Relaxed structures from a DFT study of these cases:
- solid Zr(C8H13O3)4 (C8H13O3 has SMILES CC([O-])=CC(=O)OC(C)(C)C); molecular crystal, 2 formula units per primitive cell
- gaseous Zr(C8H13O3)4 (C8H13O3 has SMILES CC([O-])=CC(=O)OC(C)(C)C); 2 formula units per primitive cell

They can include metastable forms, forms that only their symmetry keeps from distorting, and reference structures, such as a clean host or a free molecule. Many lattices were held, and may come from another functional.

The crystal (Zr(C8H13O3)4), relaxed in rev-vdW-DF2 with the lattice free:
{"group": "I4_1/a", "origin": 2, "cell": {"a": 18.299, "c": 10.68}, "sites": [["C", "16f", 0.0039, 0.1066, 0.2214], ["C", "16f", 0.0172, 0.1048, 0.8601], ["C", "16f", 0.0459, 0.3497, 0.865], ["C", "16f", 0.0722, 0.1152, 0.7731], ["C", "16f", 0.0764, 0.0397, 0.3891], ["C", "16f", 0.0794, 0.0872, 0.2718], ["C", "16f", 0.1262, 0.051, 0.1711], ["C", "16f", 0.1405, 0.0696, 0.7795], ["H", "16f", 0.0085, 0.143, 0.1395], ["H", "16f", 0.0222, 0.0615, 0.9296], ["H", "16f", 0.0238, 0.4438, 0.1908], ["H", "16f", 0.0298, 0.3666, 0.2931], ["H", "16f", 0.0394, 0.0623, 0.4601], ["H", "16f", 0.0581, 0.4843, 0.6368], ["H", "16f", 0.1008, 0.4994, 0.8592], ["H", "16f", 0.1316, 0.0352, 0.4298], ["H", "16f", 0.1318, 0.0872, 0.0893], ["H", "16f", 0.1347, 0.0232, 0.8442], ["H", "16f", 0.1456, 0.436, 0.4381], ["H", "16f", 0.1551, 0.0497, 0.6854], ["H", "16f", 0.1811, 0.0387, 0.2081], ["O", "16f", 0.0446, 0.1925, 0.4525], ["O", "16f", 0.0703, 0.1633, 0.6837], ["O", "16f", 0.0943, 0.3709, 0.9531], ["Zr", "4b", 0, 0.25, 0.625]]}

A free molecule (32 C, 52 H, 12 O and 1 Zr atoms), relaxed in rev-vdW-DF2:
97
pbc="F F F"
H 3.546 2.003 -2.471
H 2.927 -2.699 2.616
H -3.455 -2.187 -2.443
H -3.017 2.883 2.298
H 2.881 4.172 -1.739
H 1.102 4.309 -1.535
H 2.136 4.155 -0.106
H 1.85 -4.681 1.845
H 0.093 -4.437 1.562
H 1.199 -4.513 0.181
H -2.458 -1.539 -4.508
H -0.666 -1.486 -4.414
H -1.586 0.026 -4.395
H -2.273 2.047 4.402
H -0.529 1.615 4.387
H -1.748 0.332 4.321
H 3.245 -2.432 -0.695
H 4.246 -3.633 -1.56
H 4.962 -2.082 -1.048
H 2.514 -3.583 -3.594
H 2.08 -1.988 -4.261
H 1.542 -2.441 -2.617
H 5.729 -1.677 -3.415
H 4.982 -3.204 -3.964
H 4.544 -1.661 -4.751
H 3.654 1.69 0.85
H 4.847 2.656 1.764
H 5.24 0.986 1.276
H 2.264 1.521 4.358
H 3.056 2.985 3.719
H 1.908 2.07 2.694
H 5.797 0.438 3.673
H 5.368 2.092 4.196
H 4.579 0.681 4.956
H -3.578 -0.393 1.993
H -4.794 -1.157 3.056
H -5.259 -0.604 1.426
H -2.672 -4.049 1.706
H -3.249 -3.329 3.231
H -2.059 -2.45 2.223
H -6.165 -2.903 0.926
H -5.67 -3.495 2.537
H -5.106 -4.334 1.064
H -3.321 1.134 -2.148
H -4.299 2.134 -3.259
H -4.943 1.7 -1.654
H -1.673 4.515 -1.803
H -2.322 3.928 -3.356
H -1.392 2.821 -2.3
H -5.361 4.141 -1.184
H -4.68 4.607 -2.769
H -4.017 5.314 -1.268
O 3.586 -0.476 -2.67
O 3.484 -0.283 2.828
O -3.83 -2.354 0.011
O -3.239 3.114 -0.17
O 1.831 -0.561 -1.233
O 1.852 0.166 1.315
O -1.986 -1.068 0.321
O -1.697 1.464 -0.404
O 0.839 1.882 -0.519
O 0.396 -2.015 0.547
O -0.631 -0.468 -1.975
O -0.604 0.601 1.947
C 2.656 0.123 -1.89
C 2.483 -0.675 2.005
C -2.769 -1.661 -0.463
C -2.371 2.214 0.348
C 2.744 1.544 -1.896
C 2.267 -2.083 2.008
C -2.674 -1.676 -1.884
C -2.337 2.215 1.772
C 1.856 2.335 -1.189
C 1.264 -2.67 1.259
C -1.635 -1.056 -2.554
C -1.485 1.391 2.484
C 2.018 3.831 -1.153
C 1.106 -4.166 1.223
C -1.6 -1.023 -4.058
C -1.524 1.359 3.989
C 4.046 -2.557 -1.434
C 2.362 -2.522 -3.34
C 4.802 -2.133 -3.792
C 4.429 1.646 1.623
C 2.694 1.979 3.453
C 4.973 1.083 4.011
C -4.448 -1.06 2.015
C -2.941 -3.101 2.198
C -5.339 -3.351 1.498
C -4.028 1.971 -2.204
C -2.115 3.644 -2.311
C -4.435 4.401 -1.717
C 3.669 -1.953 -2.785
C 3.873 1.143 2.954
C -4.112 -2.445 1.465
C -3.43 3.255 -1.634
Zr 0 0 0

A free molecule (32 C, 52 H, 12 O and 1 Zr atoms), relaxed in rev-vdW-DF2:
97
pbc="F F F"
H 1.202 -3.033 -3.451
H 4.41 1.772 0.425
H -2.117 -1.81 3.872
H -3.533 3.062 -0.9
H -0.621 -0.286 -4.611
H -0.38 -2.036 -4.928
H -1.84 -1.447 -4.065
H 4.499 1.12 2.714
H 2.897 1.231 3.519
H 3.534 -0.354 3.054
H -0.658 -4.268 1.876
H -2.222 -3.949 1.11
H -2.106 -3.986 2.901
H -2.032 4.907 -0.741
H -0.385 4.495 -1.328
H -0.688 4.616 0.412
H 4.806 -4.654 -1.565
H 4.953 -5.117 0.154
H 3.568 -5.698 -0.813
H 3.825 -1.51 0.249
H 4.926 -2.205 -0.975
H 5.115 -2.642 0.743
H 3.27 -4.244 1.823
H 2.058 -3.013 1.351
H 1.886 -4.705 0.799
H 0.935 2.366 -2.947
H 1.877 3.881 -2.811
H 1.557 3.177 -4.417
H 5.17 2.395 -3.845
H 4.009 3.098 -5.007
H 4.327 3.92 -3.452
H 2.16 0.174 -3.483
H 2.763 0.873 -5.012
H 3.914 0.21 -3.822
H 0.448 1.898 4.798
H -0.051 3.567 4.419
H 0.212 2.39 3.095
H -3.184 2.013 5.753
H -2.091 3.418 5.902
H -1.527 1.791 6.38
H -2.172 2.687 2.195
H -2.513 3.921 3.442
H -3.559 2.484 3.302
H -3.77 -1.302 1.053
H -5.342 -2.118 0.825
H -5.291 -0.438 1.42
H -4.194 -1.137 -2.697
H -4.73 -2.542 -1.74
H -3.149 -1.775 -1.393
H -6.857 0.244 -0.433
H -6.891 -1.422 -1.079
H -6.419 -0.062 -2.137
O 2.579 -3.39 -1.41
O 3.545 2.017 -1.896
O -1.79 0.649 4.083
O -4.359 0.717 -0.795
O 1.53 -1.614 -0.463
O 1.67 0.913 -1.249
O -0.922 0.653 1.986
O -2.26 0.065 -0.228
O -0.481 -0.552 -1.98
O 1.566 0.331 1.419
O -0.659 -1.824 0.867
O -0.407 2.072 -0.266
C 1.666 -2.391 -1.442
C 2.792 1.399 -0.956
C -1.411 0.011 2.951
C -3.055 0.985 -0.548
C 0.939 -2.328 -2.665
C 3.409 1.358 0.327
C -1.639 -1.394 2.987
C -2.729 2.366 -0.67
C -0.061 -1.397 -2.874
C 2.778 0.801 1.424
C -1.279 -2.22 1.939
C -1.439 2.831 -0.489
C -0.758 -1.302 -4.205
C 3.484 0.704 2.75
C -1.591 -3.692 1.977
C -1.136 4.304 -0.545
C 4.243 -4.847 -0.64
C 4.378 -2.411 -0.042
C 2.607 -3.901 1.013
C 1.775 2.935 -3.365
C 4.219 2.939 -3.939
C 2.967 0.762 -3.935
C -0.162 2.513 4.118
C -2.141 2.347 5.656
C -2.521 2.841 3.223
C -4.81 -1.158 0.738
C -4.187 -1.584 -1.691
C -6.357 -0.461 -1.114
C 3.45 -3.609 -0.229
C 3.083 2.146 -3.3
C -1.635 2.117 4.235
C -4.901 -0.661 -0.703
Zr 0.005 0.006 0.013
